Relaxed surfaces of Ta4C3S2 (R3m)

Miller indices refer to the conventional cell with roughly a = 3.2 Å, c = 41.1 Å. A slab's termination, or an adsorbate's site, needn't be the most stable one. Unless it was free, the lattice is the bulk crystal's, which may come from another functional.

A (0001) slab (3 C, 2 S and 4 Ta atoms), relaxed in r2SCAN with the first 3 atoms held:
9
Lattice="3.2032 0 0 -1.6016 2.7741 0 0 0 25.7364" pbc="T T F"
Ta 0 1.849 11.563
C 1.602 0.925 12.88
Ta 0 0 14.225
S 0 0 7.447
Ta 1.602 0.925 9.084
C 0 0 10.364
C 0 1.849 15.446
Ta 1.602 0.925 16.657
S 0 0 18.289
